Relaxed structures from a DFT study of the aqueous oxidation of the Si-Sn bond of SiH3-SnH3 (a cluster model of SiGeSn) by H2O2; 3 further explicit waters, multistep oxidation

They can include metastable forms and fragments. Learned potentials proposed many of the starting structures.

The reactants' complex (14 H, 5 O, 1 Si and 1 Sn atoms, singlet), relaxed in B3LYP-D4 in a continuum of water:
21
pbc="F F F"
Si -0.214 -0.438 -2.737
Sn -2.103 0.439 -1.216
O 2.348 1.742 0.89
O 2.038 1.023 -0.324
O -0.427 -1.105 2.021
O 1.968 -1.481 0.682
O -0.067 1.655 2.081
H 0.723 -1.301 -1.975
H 0.544 0.692 -3.331
H -0.799 -1.243 -3.842
H -2.533 -0.724 -0.024
H -3.518 0.776 -2.13
H -1.66 1.885 -0.404
H 1.462 1.773 1.35
H 2.052 0.073 -0.019
H -1.204 -1.257 1.454
H -0.609 -1.593 2.84
H 1.835 -2.126 -0.029
H 1.107 -1.448 1.16
H -0.231 0.684 2.125
H -0.713 1.973 1.429

The products' complex (14 H, 5 O, 1 Si and 1 Sn atoms, singlet), relaxed in B3LYP-D4 in a continuum of water:
21
pbc="F F F"
Si 3.589 0.316 -0.027
Sn 0.377 -0.102 1.182
O 2.003 -0.011 -0.176
O 0.625 -0.063 -2.478
O -1.701 -0.303 2.587
O -2.052 0.164 -1.846
O -3.424 -0.185 0.515
H 4.268 -0.629 0.905
H 4.25 0.207 -1.356
H 3.833 1.693 0.493
H 1.248 -0.223 2.639
H -0.28 -1.515 0.511
H -0.272 1.412 0.765
H -2.411 -0.256 1.891
H 1.205 -0.064 -1.669
H -1.842 0.472 3.155
H -3.933 -0.999 0.384
H -2.302 1.013 -2.239
H -1.082 0.076 -2.024
H 0.786 -0.918 -2.905
H -2.886 -0.083 -0.31

An intermediate (14 H, 5 O, 1 Si and 1 Sn atoms, singlet), relaxed in B3LYP-D4 in a continuum of water:
21
pbc="F F F"
Si 2.54 -0.089 -2.125
Sn -3.041 -0.496 1.564
O -1.673 -1.135 -1.856
O -0.695 -1.869 -1.101
O 1.345 -0.171 -0.966
O 0.014 1.623 0.272
O 0.409 1.41 2.766
H 3.393 -1.3 -2.066
H 3.331 1.118 -1.8
H 1.949 0.029 -3.48
H -1.787 0.005 2.776
H -2.241 0.536 0.258
H -1.978 -1.901 1.079
H -1.839 -0.343 -1.294
H -1.136 -1.989 -0.209
H 0.641 -0.878 -1.018
H -0.912 1.228 0.234
H 0.269 1.572 1.279
H 0.609 0.957 -0.233
H 1.178 0.862 2.997
H -0.376 0.832 2.924

An intermediate (14 H, 5 O, 1 Si and 1 Sn atoms, singlet), relaxed in B3LYP-D4 in a continuum of water:
21
pbc="F F F"
Si 1.792 -1.121 2.502
Sn -1.848 1.402 0.585
O 0.759 -1.494 1.202
O -0.591 -1.642 1.714
O -1.494 -0.896 -2.379
O 1.465 1.626 -1.317
O 0.846 -0.844 -1.365
H 1.38 0.161 3.109
H 1.737 -2.219 3.489
H 3.106 -1.031 1.831
H -3.014 2.702 0.967
H -0.635 2.589 -0.039
H -2.541 1.18 -1.073
H -1.972 -0.168 -1.92
H -1.009 -0.761 1.466
H -1.99 -1.702 -2.161
H 1.502 2.027 -2.201
H 0.703 2.061 -0.868
H 0.796 -1.116 -0.402
H 1.114 0.156 -1.377
H -0.106 -0.908 -1.764
